Relaxed structures: amorphous SiO2/HfO2 with an oxide layer of 50% In and 50% Mg

Each slab has the added oxide between SiO2 below and HfO2 above. Learned potentials melted, quenched and relaxed it. DFT then relaxed only its middle, for up to 12 steps.

A slab (Hf24In4Mg4O106Si24), relaxed in r2SCAN:
162
Lattice="10.5 0 0 0 10.5 0 0 0 28" pbc="T T F"
O 4.412 6.795 5.021
O 7.144 5.593 5.122
O 6.762 8.245 5.16
O 9.366 8.758 5.169
O 7.743 0.365 5.355
O 1.712 7.989 5.351
Si 6.051 6.814 5.536
O 9.973 4.476 5.603
O 1.966 5.513 5.557
Si 2.872 6.86 5.741
Si 7.913 9.271 5.749
O 7.751 3.126 5.9
Si 8.308 4.665 5.926
O 5.55 1.588 6.03
Si 0.274 8.526 5.989
Si 7.18 1.645 6.23
Si 0.908 4.649 6.463
O 0.64 10.018 6.48
O 3.124 0.401 6.581
O 1.903 3.441 6.986
Si 4.538 0.977 7.148
O 5.881 6.712 7.148
O 10.245 7.582 7.188
O 8.402 5.485 7.323
O 3.268 7.054 7.319
O 7.734 9.245 7.398
Si 1.796 0.036 7.451
O 4.245 4.676 7.523
O 7.498 1.3 7.808
O 0.429 5.288 7.895
Si 4.544 6.226 7.906
Si 3.195 3.532 7.998
Si 9.655 6.299 7.973
O 5.365 10.351 7.999
O 4.045 2.17 8.106
O 1.057 1.199 8.346
Si 6.973 10.341 8.357
O 2.264 9.379 8.496
O 2.527 3.819 9.436
O 9.211 6.76 9.426
O 4.636 6.477 9.498
O 10.076 10.057 9.757
Si 0.635 0.737 9.864
O 7.223 10.113 9.903
Si 2.568 9.204 10.075
O 4.164 8.93 10.334
In 10.204 8.165 10.399
O 0.008 1.948 10.703
Si 4.929 7.527 10.676
O 1.702 8.021 10.71
O 1.989 0.139 10.757
Si 1.95 4.21 10.874
O 0.418 4.823 10.887
O 6.522 7.387 10.918
O 2.897 5.434 11.353
Si 7.553 10.141 11.485
O 8.523 8.739 11.771
O 8.383 0.939 11.906
O 2.179 2.98 11.909
Si 9.536 2.049 12.008
O 8.874 3.531 11.959
Si 9.767 4.884 12.043
O 8.741 6.178 12.017
Si 7.633 7.359 12.103
O 4.381 7.31 12.248
O 6.275 9.947 12.361
Si 3.279 6.169 12.707
Mg 1.955 0.24 13.177
O 1.999 6.955 13.265
O 10.398 1.817 13.362
O 0.045 4.925 13.437
Mg 5.101 8.964 13.395
O 6.892 7.45 13.543
O 3.944 5.086 13.698
In 2.612 3.262 13.825
O 0.75 9.377 13.797
O 3.727 10.138 14.111
Si 1.312 7.966 14.319
O 4.376 2.401 14.649
O 10.385 7.298 14.843
O 1.887 1.385 14.883
In 5.072 4.199 15.296
Hf 10.4 1.84 15.414
O 1.877 4.323 15.404
O 6.992 4.741 15.362
Hf 0.108 5.304 15.378
In 7.486 6.726 15.398
Mg 9.659 9.163 15.446
O 8.876 0.521 15.466
O 2.372 8.009 15.53
O 9.434 3.569 15.575
Hf 3.717 0.767 15.762
O 7.881 8.58 16.248
O 9.052 5.819 16.655
O 5.495 10.353 16.667
O 4.165 5.325 16.776
Hf 7.406 0.651 16.869
O 6.368 2.579 16.93
O 0.319 9.386 16.987
O 0.933 2.664 17.077
Hf 7.945 3.977 17.116
O 1.16 6.028 17.17
O 3.627 2.454 17.267
O 6.565 6.793 17.307
Hf 1.957 8.361 17.427
Hf 2.392 4.185 17.477
O 3.084 10.12 17.497
O 8.734 2.046 17.63
Si 7.519 8.188 17.904
O 7.966 9.88 18.242
O 3.77 7.794 18.432
Hf 4.958 6.122 18.498
Hf 5.064 2.831 18.623
Hf 10.154 6.115 18.611
Hf 4.757 9.679 18.588
Hf 10.339 2.577 18.735
O 9.068 4.365 18.722
O 8.816 7.603 18.68
Mg 9.995 9.558 18.809
O 6.333 4.43 18.876
O 3.752 4.436 19.014
O 5.751 0.934 19.101
O 1.055 4.317 19.114
O 0.909 7.826 19.128
O 6.229 8.241 19.064
O 0.608 0.839 19.198
O 4.942 2.66 20.789
O 10.196 2.659 20.765
O 4.941 6.16 20.788
O 10.195 6.158 20.765
O 4.941 9.659 20.789
O 10.194 9.658 20.765
O 2.224 2.652 20.974
O 7.469 2.662 20.973
O 2.223 6.154 20.972
O 7.468 6.159 20.973
O 2.224 9.655 20.975
O 7.466 9.66 20.975
Hf 1.109 0.904 21.253
Hf 6.354 0.91 21.27
Hf 1.109 4.403 21.25
Hf 6.354 4.409 21.271
Hf 1.109 7.905 21.25
Hf 6.354 7.908 21.271
Hf 3.689 2.653 22.372
Hf 8.946 2.659 22.353
Hf 3.688 6.154 22.37
Hf 8.946 6.157 22.353
Hf 3.689 9.653 22.372
Hf 8.945 9.658 22.353
O 4.984 0.907 22.745
O 10.237 0.908 22.721
O 4.985 4.407 22.746
O 10.24 4.405 22.721
O 4.985 7.905 22.745
O 10.238 7.909 22.72
O 2.541 0.903 22.793
O 7.798 0.911 22.788
O 2.541 4.404 22.788
O 7.8 4.41 22.789
O 2.541 7.903 22.788
O 7.799 7.908 22.787

A slab (Hf24In4Mg4O106Si24), relaxed in r2SCAN:
162
Lattice="10.5 0 0 0 10.5 0 0 0 29" pbc="T T F"
O 4.008 6.889 5.49
O 0.987 2.714 5.628
O 1.86 5.415 5.616
O 1.375 8.033 5.674
O 0.278 0.039 5.821
O 5.607 4.732 5.86
O 6.736 7.254 5.875
O 9.162 8.438 6.028
Si 2.464 6.873 6.087
O 5.872 1.86 6.211
Si 0.933 4.253 6.25
Si 5.41 6.345 6.184
Si 0.179 8.973 6.327
O 9.908 4.815 6.355
Si 1.073 1.298 6.48
O 6.916 9.828 6.473
O 2.594 0.757 6.701
Si 6.163 3.413 6.677
O 7.766 3.491 6.696
Si 7.649 8.38 6.666
Si 6.219 0.589 7.208
Si 8.824 4.387 7.496
O 2.664 7.051 7.707
O 1.383 4.031 7.779
O 5.21 6.527 7.783
O 4.829 0.07 7.904
O 0.377 8.959 7.925
O 0.527 1.597 8.009
Si 3.307 0.58 8.156
O 5.564 3.476 8.178
O 8.032 5.595 8.175
O 7.292 1.156 8.32
O 7.77 8.082 8.276
Si 3.836 6.4 8.634
O 9.531 3.603 8.736
O 3.392 2.081 8.778
Si 0.557 3.048 8.758
O 3.46 4.846 8.756
Si 4.21 3.451 9.042
O 2.446 10.055 9.118
Si 8.006 6.842 9.22
Si 1.173 9.093 9.357
Si 7.564 1.624 9.827
O 9.426 6.929 9.912
O 1.423 7.559 9.91
O 4.219 6.995 10.085
O 1.24 3.037 10.222
O 7.181 3.133 10.317
O 9.082 1.305 10.369
O 6.906 7.104 10.374
O 4.601 3.084 10.568
O 0.495 9.74 10.708
Si 0.262 6.791 10.768
O 6.901 0.653 11.027
Si 5.508 6.705 11.045
O 0.491 5.272 11.089
Si 5.944 3.557 11.285
O 5.77 5.144 11.339
Si 1.302 3.956 11.592
Si 8.385 0.68 11.742
O 2.774 4.495 12.027
O 0.086 7.59 12.172
Si 0.016 9.199 12.175
O 8.954 9.746 12.247
O 5.113 7.277 12.502
O 6.099 3.036 12.801
O 0.584 3.201 12.8
O 8.615 1.642 13.006
In 3.633 5.792 13.253
O 0.641 9.72 13.574
O 8.876 5.378 13.783
In 9.358 3.417 13.892
Mg 9.856 0.602 14.053
Mg 6.216 6.977 14.148
O 5.432 5.177 14.228
Si 5.947 3.626 14.306
O 2.951 6.976 14.76
O 7.98 7.572 14.871
Si 9.058 6.356 15.032
O 7.387 3.485 15.079
O 4.796 2.917 15.193
O 0.079 6.895 15.216
O 6.357 0.354 15.296
O 3.299 0.551 15.3
O 10.328 2.063 15.28
O 5.526 8.253 15.403
Mg 0.201 8.902 15.503
O 9.002 10.123 15.455
In 3.586 8.944 15.604
In 1.889 2.057 15.733
O 2.166 4.244 15.678
Hf 7.209 9.274 15.975
Hf 1.77 6.124 16.216
Hf 5.007 1.209 16.422
O 8.771 5.615 16.492
Mg 4.144 4.218 16.689
O 1.816 8.343 16.657
O 0.779 0.199 16.837
Hf 9.43 0.885 17.126
Hf 7.483 3.786 17.17
O 5.886 5.191 17.183
O 3.36 2.399 17.409
O 4.558 9.854 17.394
O 6.159 2.409 17.522
O 9.608 8.405 17.454
O 9.086 2.718 17.589
O 3.331 5.854 17.575
O 7.636 10.269 17.747
O 0.755 5.959 18.131
Hf 9.276 6.408 18.331
Hf 0.929 9.183 18.389
O 7.491 7.513 18.718
O 7.877 4.973 18.892
Hf 6.035 5.94 18.976
O 9.915 0.118 19.093
O 2.198 0.224 19.12
Hf 8.441 9.203 19.242
Hf 3.917 9.404 19.221
Hf 2.998 2.086 19.331
O 2.344 8.02 19.281
Hf 2.558 5.76 19.364
O 2.016 3.873 19.526
O 4.63 0.79 19.744
O 4.74 4.561 19.699
O 4.974 7.674 19.675
O 10.055 7.89 19.724
O 3.545 2.475 21.334
O 8.796 2.478 21.323
O 3.545 5.974 21.335
O 8.799 5.98 21.32
O 3.541 9.482 21.335
O 8.795 9.489 21.32
O 0.827 2.479 21.526
O 6.073 2.476 21.529
O 0.827 5.976 21.522
O 6.073 5.979 21.521
O 0.824 9.48 21.528
O 6.071 9.479 21.522
Hf 4.957 0.728 21.818
Hf 10.211 0.731 21.808
Hf 4.96 4.227 21.815
Hf 10.213 4.227 21.805
Hf 4.959 7.728 21.815
Hf 10.214 7.728 21.804
Hf 2.297 2.476 22.92
Hf 7.551 2.477 22.911
Hf 2.296 5.974 22.919
Hf 7.549 5.979 22.905
Hf 2.295 9.477 22.921
Hf 7.548 9.479 22.907
O 1.149 0.729 23.342
O 3.593 0.727 23.296
O 6.403 0.726 23.34
O 8.844 0.731 23.284
O 1.149 4.228 23.342
O 3.593 4.223 23.291
O 6.404 4.231 23.336
O 8.844 4.229 23.276
O 1.151 7.725 23.336
O 3.594 7.726 23.291
O 6.405 7.73 23.335
O 8.846 7.731 23.273

A slab (Hf24In4Mg4O106Si24), relaxed in r2SCAN:
162
Lattice="10.5 0 0 0 10.5 0 0 0 28" pbc="T T F"
O 7.545 0.778 5.124
O 10.329 0.141 5.24
O 1.851 8.677 5.351
O 4.796 1.503 5.467
O 2.276 0.732 5.617
O 6.737 3.185 5.636
O 2.401 5.958 5.569
O 8.548 8.969 5.847
Si 8.825 0.057 5.852
Si 6.364 1.635 5.881
O 4.416 7.71 5.853
Si 1.202 10.078 5.945
O 6.147 5.694 6.047
Si 2.773 7.508 6.005
O 2.776 3.269 6.127
Si 3.366 1.736 6.234
Si 2.027 4.667 6.537
O 0.393 4.509 6.583
Si 6.69 4.343 6.748
O 9.346 6.672 6.788
Si 5.548 6.995 6.809
Si 8.456 7.984 7.113
O 8.212 4.478 7.291
O 6.854 7.806 7.321
O 8.913 0.657 7.384
Si 9.656 5.201 7.399
O 6.475 1.238 7.463
O 0.888 9.844 7.535
O 2.497 7.604 7.604
O 3.584 1.217 7.75
O 5.593 3.934 7.89
O 2.55 5.073 8.025
O 4.798 6.534 8.169
Si 7.773 1.135 8.446
O 9.142 8.653 8.417
Si 3.217 6.475 8.515
Si 0.05 9.358 8.838
O 10.115 5.268 8.947
O 8.379 2.464 9.138
Si 3.298 1.644 9.279
Si 5.335 3.824 9.444
O 1.723 1.616 9.478
O 3.823 3.135 9.588
O 7.298 0.178 9.701
O 10.082 0.173 9.725
O 0.969 8.517 9.843
O 2.9 6.476 10.114
O 5.25 5.191 10.297
O 3.903 0.662 10.432
Si 0.565 1.21 10.491
O 6.178 2.861 10.456
Si 9.754 5.576 10.493
Si 8.744 2.864 10.67
O 9.137 7.027 10.78
O 10.336 2.572 10.867
O 8.668 4.441 10.98
Si 7.348 0.414 11.293
O 0.674 5.46 11.285
Si 2.195 5.957 11.472
O 8.146 1.769 11.757
In 4.897 3.935 11.848
In 0.741 8.803 11.815
O 1.015 0.446 11.854
Si 4.347 0.665 11.978
O 5.943 0.509 12.091
O 8.022 9.733 12.191
O 2.924 4.728 12.321
In 8.131 7.638 12.413
O 2.128 7.286 12.464
O 4.133 2.116 12.806
O 3.776 9.897 12.783
O 7.102 5.993 12.97
O 9.881 8.251 13.271
O 4.645 6.943 13.358
Mg 0.834 0.867 13.766
O 5.29 4.342 13.94
Si 5.788 5.949 13.862
Hf 3.258 8.342 13.908
O 1.533 9.428 14.047
Mg 7.929 10.479 14.138
Hf 2.813 3.809 14.227
O 1.26 2.695 14.298
Mg 5.394 2.332 14.425
O 7.236 8.859 14.893
O 9.759 0.283 14.961
Hf 0.091 8.412 15.137
O 2.767 5.493 15.216
O 6.724 1.284 15.306
O 6.174 6.512 15.391
O 4.538 8.735 15.406
O 9.955 6.593 15.509
O 3.794 2.366 15.566
Si 6.022 8.182 15.641
O 1.885 7.939 16.2
O 1.479 0.205 16.875
Hf 9.981 0.581 16.939
Si 6.587 1.042 16.913
O 8.121 4.709 16.936
Hf 3.255 1.117 17.024
O 9.925 8.983 16.992
O 1.002 4.696 17.121
O 5.132 0.257 17.221
Hf 2.668 6.052 17.189
O 7.939 0.167 17.273
O 4.63 5.351 17.321
Hf 9.848 5.867 17.296
O 6.12 8.065 17.31
Hf 6.589 5.898 17.454
O 6.527 2.351 17.855
O 10.054 2.29 17.987
O 8.267 7.042 18.17
Hf 1.417 8.789 18.185
O 2.95 2.49 18.295
O 0.731 6.992 18.331
O 3.31 7.736 18.309
In 8.208 3.36 18.616
Hf 8.321 8.976 18.58
Hf 4.745 9.095 18.616
Hf 1.174 3.53 18.689
Mg 4.562 3.898 18.726
O 3.076 10.21 18.887
O 9.934 4.659 19.14
O 6.47 4.816 19.123
O 2.749 4.899 19.077
O 10.056 10.026 19.061
O 6.564 9.794 19.207
O 1.238 3.587 20.739
O 4.739 3.587 20.737
O 8.241 3.589 20.735
O 1.231 8.838 20.732
O 4.74 8.837 20.732
O 8.25 8.839 20.732
O 1.238 0.866 20.926
O 4.739 0.862 20.928
O 8.241 0.865 20.923
O 1.236 6.113 20.928
O 4.738 6.112 20.929
O 8.239 6.115 20.924
Hf 2.986 4.998 21.222
Hf 6.489 4.998 21.219
Hf 9.987 4.996 21.22
Hf 6.492 10.25 21.213
Hf 9.989 10.246 21.217
Hf 2.986 10.251 21.215
Hf 1.238 2.331 22.321
Hf 4.739 2.334 22.319
Hf 8.241 2.332 22.317
Hf 1.236 7.585 22.316
Hf 4.739 7.584 22.315
Hf 8.241 7.584 22.315
O 2.988 1.185 22.743
O 6.49 1.185 22.742
O 9.989 1.181 22.744
O 2.989 3.627 22.695
O 6.49 3.626 22.69
O 9.985 3.624 22.693
O 2.987 6.438 22.744
O 6.489 6.437 22.742
O 9.986 6.433 22.744
O 2.985 8.877 22.683
O 6.491 8.877 22.683
O 9.989 8.876 22.695

A slab (Hf24In4Mg4O106Si24), relaxed in r2SCAN:
162
Lattice="10.5 0 0 0 10.5 0 0 0 28" pbc="T T F"
O 3.939 5.173 5.124
O 6.318 6.711 5.101
O 8.316 8.392 5.279
O 9.181 1.003 5.421
O 1.421 1.264 5.355
O 1.202 4.577 5.419
O 3.978 0.631 5.556
O 8.992 4.563 5.617
O 10.44 6.802 5.627
O 5.67 9.144 5.588
O 0.269 9.429 5.556
O 6.534 1.057 5.78
Si 5.37 5.598 5.793
Si 0.126 0.5 5.938
O 6.305 4.277 5.949
Si 6.825 8.054 5.862
Si 2.709 4.539 6.012
Si 9.786 8.22 5.986
Si 10.389 5.257 6.1
Si 5.329 0.082 6.23
Si 2.78 1.459 6.224
O 3.137 3.019 6.309
Si 7.97 1.132 6.502
Si 7.769 4.099 6.607
O 8.038 2.604 7.138
O 4.993 6.322 7.193
O 2.613 5.385 7.396
O 7.034 8.044 7.491
O 0.086 0.824 7.551
O 9.595 8.329 7.601
O 8.042 10.459 7.614
O 2.591 0.856 7.725
O 10.423 5.112 7.734
O 5.168 0.045 7.853
O 7.86 4.992 7.957
Si 3.793 6.082 8.236
Si 8.206 8.943 8.18
Si 1.27 0.757 8.652
Si 9.235 4.966 8.826
O 3.422 7.398 9.185
O 4.163 4.9 9.266
O 1.059 9.772 9.289
Si 5.272 0.051 9.477
O 9.483 3.652 9.753
O 9.287 6.252 9.799
O 8.16 8.66 9.752
O 1.589 1.712 9.93
O 5.424 8.965 9.924
O 6.687 0.678 10.004
O 3.919 0.529 10.255
Si 4.398 7.785 10.428
O 9.517 0.306 10.57
O 5.391 6.547 10.742
Si 8.927 7.523 10.704
Si 0.285 9.77 10.713
Si 4.769 4.969 10.776
O 5.958 3.917 10.851
Si 7.964 0.6 11.074
Si 2.575 1.042 11.088
O 10.306 8.3 11.14
Si 9.287 3.355 11.328
O 8.126 2.179 11.539
O 1.521 10.319 11.699
O 3.674 4.902 11.927
O 7.938 7.229 11.918
O 4.173 8.373 11.975
In 6.415 8.517 12.018
O 8.685 4.644 12.07
O 0.092 2.921 12.17
O 7.639 10.076 12.246
O 2.966 1.883 12.355
In 6.309 3.06 12.611
Mg 2.71 3.687 13.016
O 5.835 1.258 13.221
Si 8.45 4.849 13.691
Si 10.44 2.599 13.83
O 6.817 4.736 13.812
O 1.145 8.16 13.8
Mg 1.167 10.189 13.786
O 10.394 1.04 14.024
In 3.249 8.154 13.964
O 9.249 6.124 14.228
O 9.066 3.419 14.316
O 1.248 3.395 14.394
In 4.281 1.333 14.455
O 3.893 3.412 14.623
O 3.008 10.146 14.565
O 3.999 6.606 14.929
Mg 5.164 4.956 15.109
Hf 0.25 7.055 15.196
O 1.437 5.613 15.971
Hf 2.367 3.6 16.175
O 4.428 1.083 16.494
O 6.499 4.525 16.492
O 9.694 8.111 16.479
O 1.728 8.416 16.457
O 1.895 1.6 16.561
O 6.964 1.562 16.704
O 7.133 8.662 16.728
O 9.471 1.566 16.834
O 3.86 4.91 16.825
O 9.17 5.094 16.844
O 4.236 8.548 16.804
Hf 3.051 6.827 16.993
Hf 2.945 10.234 16.98
Hf 8.066 3.286 17.126
Mg 8.147 6.886 17.175
Hf 8.03 10.389 17.176
O 1.337 3.587 17.917
Hf 0.429 1.659 18.137
Hf 5.461 1.555 18.238
Hf 5.45 4.87 18.249
Hf 5.672 8.449 18.237
Hf 0.311 8.477 18.237
Hf 0.068 5.151 18.284
O 6.57 6.631 18.273
O 1.439 6.721 18.345
O 1.372 10.278 18.285
O 6.77 3.255 18.643
O 9.377 10.078 18.633
O 6.65 10.321 18.587
O 4.208 3.148 18.694
O 9.465 3.295 18.725
O 4.139 6.756 18.693
O 4.081 10.346 18.689
O 9.417 6.886 18.76
O 0.073 1.502 20.358
O 5.324 1.502 20.36
O 0.074 5.011 20.356
O 5.324 5.007 20.36
O 0.076 8.509 20.357
O 5.325 8.508 20.36
O 2.797 1.512 20.553
O 8.046 1.513 20.553
O 2.797 5.011 20.554
O 8.045 5.012 20.552
O 2.797 8.511 20.553
O 8.048 8.51 20.553
Hf 3.911 3.262 20.846
Hf 9.16 3.263 20.843
Hf 3.912 6.762 20.843
Hf 9.162 6.761 20.841
Hf 3.912 10.261 20.843
Hf 9.162 10.261 20.841
Hf 1.326 1.508 21.942
Hf 6.576 1.509 21.944
Hf 1.325 5.01 21.942
Hf 6.577 5.01 21.944
Hf 1.326 8.51 21.942
Hf 6.578 8.509 21.943
O 0.034 3.263 22.312
O 5.283 3.26 22.317
O 0.033 6.763 22.314
O 5.283 6.764 22.316
O 0.033 10.261 22.314
O 5.284 10.262 22.316
O 2.474 3.26 22.37
O 7.724 3.262 22.369
O 2.474 6.76 22.367
O 7.725 6.759 22.368
O 2.474 10.261 22.366
O 7.725 10.26 22.366

A slab (Hf24In4Mg4O106Si24), relaxed in r2SCAN:
162
Lattice="10.5 0 0 0 10.5 0 0 0 29" pbc="T T F"
O 1.486 5.811 5.496
O 1.448 0.438 5.789
O 2.027 2.975 5.751
O 0.643 8.482 5.852
O 9.312 0.175 6.17
O 3.98 1.221 6.167
O 10.128 4.132 6.248
Si 1.259 4.335 6.209
O 6.756 0.891 6.332
Si 1.515 7.2 6.405
O 5.111 9.277 6.413
Si 0.287 9.986 6.411
Si 2.407 1.551 6.485
O 3.102 7.544 6.618
Si 5.26 0.381 6.738
Si 8.188 0.898 7.144
Si 4.492 8.036 7.296
O 7.865 5.227 7.425
O 8.543 2.497 7.471
Si 9.067 4.085 7.504
O 5.612 6.841 7.492
O 1.867 4.511 7.712
O 0.76 6.857 7.811
O 0.387 9.993 8.035
O 2.063 1.444 8.116
O 5.217 0.581 8.338
Si 6.961 6.324 8.291
O 8.077 10.421 8.49
Si 0.943 5.465 8.632
O 7.754 7.709 8.723
O 10.018 4.666 8.755
O 4.125 8.691 8.753
Si 0.948 0.635 9.036
Si 4.861 9.972 9.446
O 10.182 1.631 9.488
Si 7.739 9.179 9.516
O 6.901 5.474 9.703
O 1.642 5.394 10.072
O 6.226 9.363 10.072
O 1.486 10.452 10.348
O 1.722 7.855 10.465
O 4.01 0.067 10.628
Si 9.073 2.038 10.646
O 7.426 1.679 10.693
O 8.891 3.657 10.753
O 8.656 9.371 10.864
Si 7.721 4.825 10.971
Si 2.124 6.449 11.185
Si 1.553 9.198 11.334
O 3.662 6.207 11.654
O 4.892 2.195 11.789
O 6.536 3.999 11.756
O 9.614 1.154 11.914
Si 6.524 2.371 11.887
O 8.352 5.958 11.902
Si 4.026 0.794 12.069
Si 9.332 10.048 12.219
O 0.265 9.254 12.333
O 2.702 9.124 12.44
O 2.595 1.304 12.521
O 1.26 6.37 12.547
Mg 4.029 4.405 12.64
In 4.355 7.995 12.863
O 4.907 10.421 13.142
O 6.968 1.827 13.337
O 2.128 3.929 13.305
O 6.035 7.079 13.367
O 10.004 4.767 13.523
Si 8.787 5.872 13.506
Si 1.073 5.145 13.63
O 8.763 10.034 13.729
O 9.216 7.247 14.13
Mg 1.563 8.711 14.236
Hf 2.047 1.889 14.347
O 7.524 5.196 14.319
O 4.852 4.843 14.363
Si 6.07 5.916 14.494
Hf 5.7 1.037 14.728
O 3.37 7.99 14.666
O 4.072 2.148 14.804
O 0.013 2.549 14.886
O 1.489 0.105 15
In 8.959 1.196 15.033
O 1.465 5.755 15.048
Mg 9.205 8.535 15.513
O 6.208 9.859 15.694
O 7.179 1.98 15.937
Mg 3.854 3.937 15.896
O 5.967 6.603 15.994
O 0.656 8.207 16.08
In 4.592 8.591 16.126
O 2.049 2.895 16.19
Si 0.452 3.066 16.431
O 8.809 10.256 16.492
O 3.814 0.001 16.928
Hf 1.463 6.392 16.906
O 0.134 4.537 17.026
In 1.707 9.844 17.054
O 3.061 5.18 17.233
O 10.001 2.029 17.285
O 8.32 7.935 17.352
O 7.912 4.679 17.504
O 2.911 7.923 17.455
O 5.195 3.625 17.559
Hf 7.203 9.919 17.631
Hf 6.98 2.835 17.736
Hf 6.976 6.44 17.785
O 5.779 8.442 18.011
O 6.065 1.021 18.323
O 1.87 1.085 18.319
O 0.193 6.481 18.565
Hf 3.902 0.976 18.738
O 0.305 9.643 18.751
Hf 3.962 4.641 18.928
Hf 9.588 4.608 18.923
O 5.412 6.117 18.978
Hf 9.582 8.138 19.026
Hf 0.086 1.344 19.134
Hf 4.119 7.861 19.093
O 8.208 2.906 19.38
O 8.15 9.691 19.419
O 3.365 2.813 19.485
O 0.426 3.209 19.465
O 8.273 6.344 19.488
O 3.376 9.728 19.539
O 2.915 6.311 19.567
O 4.247 1.073 21.131
O 9.494 1.082 21.119
O 4.251 4.575 21.128
O 9.496 4.58 21.122
O 4.252 8.068 21.134
O 9.499 8.077 21.123
O 1.72 1.068 21.314
O 6.967 1.083 21.322
O 1.721 4.567 21.316
O 6.969 4.585 21.327
O 1.725 8.067 21.321
O 6.969 8.08 21.326
Hf 2.837 2.82 21.608
Hf 8.082 2.832 21.607
Hf 2.839 6.316 21.611
Hf 8.085 6.331 21.611
Hf 2.837 9.819 21.613
Hf 8.082 9.832 21.605
Hf 0.247 1.07 22.703
Hf 5.499 1.078 22.716
Hf 0.248 4.568 22.706
Hf 5.498 4.578 22.718
Hf 0.249 8.069 22.707
Hf 5.5 8.075 22.72
O 1.396 2.817 23.129
O 4.204 2.827 23.085
O 6.647 2.829 23.138
O 9.455 2.828 23.079
O 1.394 6.315 23.13
O 4.201 6.319 23.093
O 6.646 6.332 23.144
O 9.453 6.326 23.084
O 1.392 9.818 23.13
O 4.201 9.825 23.092
O 6.644 9.829 23.135
O 9.451 9.832 23.077

A slab (Hf24In4Mg4O106Si24), relaxed in r2SCAN:
162
Lattice="10.5 0 0 0 10.5 0 0 0 29" pbc="T T F"
O 3.78 10.468 5.422
O 1.109 0.936 5.5
O 9.047 0.356 5.711
O 6.567 9.819 5.68
O 8.426 7.992 5.839
Si 2.573 0.771 6.181
Si 8.095 9.594 6.213
Si 10.237 1.318 6.335
O 10.096 2.97 6.346
O 6.473 6.124 6.337
Si 5.128 10.182 6.346
O 3.135 2.263 6.52
O 8.878 5.301 6.584
Si 7.968 6.648 6.694
O 5.051 3.951 6.865
O 5.435 1.147 7.027
O 4.681 8.892 7.231
Si 4.541 2.48 7.316
Si 9.962 4.317 7.308
Si 5.628 5.337 7.488
O 0.673 5.413 7.587
O 2.347 10.496 7.617
O 8.275 9.634 7.825
O 10.433 0.871 7.89
O 2.32 7.533 8.006
O 4.578 6.407 8.096
Si 3.906 7.888 8.245
O 7.896 7.128 8.264
Si 0.96 6.769 8.481
O 10.276 7.886 8.469
Si 1.273 0.52 8.721
O 6.603 4.826 8.687
O 9.624 3.639 8.755
Si 8.754 8.41 8.777
O 4.354 2.448 8.922
O 1.701 2.022 9.125
Si 3.019 2.639 9.789
O 4.22 8.346 9.791
O 0.928 9.966 9.925
O 1.215 6.327 10.039
O 2.76 4.206 10.07
Si 6.834 5.572 10.152
Si 9.305 3.903 10.307
O 6.481 7.156 10.34
O 8.886 8.989 10.268
O 8.405 5.247 10.506
Si 1.67 5.056 10.915
Si 5.467 8.348 10.861
O 6.049 9.895 10.864
Si 10.238 9.572 11.036
O 3.171 1.701 11.06
O 8.639 2.659 11.061
O 0.257 4.134 11.069
O 6.012 2.182 11.263
O 5.919 4.806 11.254
O 9.933 0.509 11.678
Si 6.079 0.664 11.887
Si 5.863 3.511 12.208
O 0.043 8.511 12.217
Si 8.896 1.573 12.285
O 5.174 8.036 12.409
O 2.084 5.152 12.458
O 7.531 0.725 12.637
Si 3.595 1.837 12.584
O 4.706 0.662 12.802
O 4.315 3.337 12.808
In 0.509 3.757 13.253
O 2.22 1.936 13.409
O 9.564 2.345 13.516
O 6.772 3.632 13.524
O 7.435 6.985 13.552
In 9.512 7.534 13.665
Si 5.862 7.486 13.812
O 9.85 5.414 13.982
Mg 3.589 4.942 14.072
Mg 7.82 5.137 14.327
O 5.025 6.22 14.294
O 5.923 8.764 14.856
O 1.578 4.192 14.99
O 1.386 7.478 15.105
O 5.63 0.936 15.263
In 2.489 2.26 15.416
In 6.13 2.859 15.632
O 4.092 3.655 15.683
O 9.326 7.231 15.738
Hf 0.619 5.858 15.753
Si 6.196 10.045 15.835
O 2.545 0.271 15.932
O 7.659 4.239 16.06
Mg 1.514 9.125 16.097
O 7.771 10.175 16.231
O 5.302 9.782 17.269
O 2.078 5.629 17.356
O 7.326 2.111 17.527
O 2.107 2.334 17.485
O 10.04 5.484 17.504
O 10.399 9.19 17.494
O 4.626 2.177 17.726
O 9.817 2.176 17.668
O 4.668 5.613 17.71
Hf 8.958 7.477 17.696
Hf 3.389 0.433 17.768
O 2.656 8.957 17.774
Hf 8.602 0.428 17.94
Hf 8.532 3.904 17.872
Hf 3.458 3.974 17.881
Mg 3.411 7.154 18.096
O 7.61 6.064 18.195
O 7.755 8.836 18.445
Hf 0.753 2.181 19.115
O 1.963 0.458 19.218
Hf 6.025 2.149 19.171
Hf 0.859 5.608 19.171
Hf 5.969 5.599 19.184
Hf 1.039 9.072 19.196
Hf 5.994 9.315 19.19
O 7.153 3.861 19.328
O 7.211 0.506 19.431
O 1.999 3.931 19.374
O 2.003 7.253 19.505
O 9.979 7.383 19.506
O 5.012 7.497 19.522
O 4.653 0.361 19.615
O 9.963 0.388 19.596
O 4.665 3.909 19.626
O 9.926 3.933 19.604
O 0.604 2.163 21.278
O 5.857 2.163 21.284
O 0.607 5.659 21.276
O 5.856 5.664 21.284
O 0.606 9.16 21.278
O 5.86 9.16 21.282
O 3.332 2.166 21.48
O 8.577 2.164 21.471
O 3.33 5.666 21.478
O 8.579 5.667 21.471
O 3.329 9.167 21.48
O 8.581 9.164 21.472
Hf 4.445 0.416 21.771
Hf 9.694 0.416 21.76
Hf 4.446 3.917 21.768
Hf 9.694 3.915 21.758
Hf 4.443 7.418 21.77
Hf 9.695 7.415 21.759
Hf 1.858 2.164 22.864
Hf 7.111 2.163 22.866
Hf 1.857 5.663 22.864
Hf 7.113 5.665 22.865
Hf 1.856 9.164 22.865
Hf 7.113 9.161 22.866
O 0.565 0.414 23.233
O 5.819 0.414 23.24
O 0.564 3.915 23.232
O 5.818 3.917 23.241
O 0.564 7.415 23.233
O 5.817 7.419 23.24
O 3.005 0.415 23.295
O 8.26 0.413 23.287
O 3.006 3.915 23.292
O 8.258 3.915 23.284
O 3.003 7.415 23.293
O 8.261 7.413 23.289
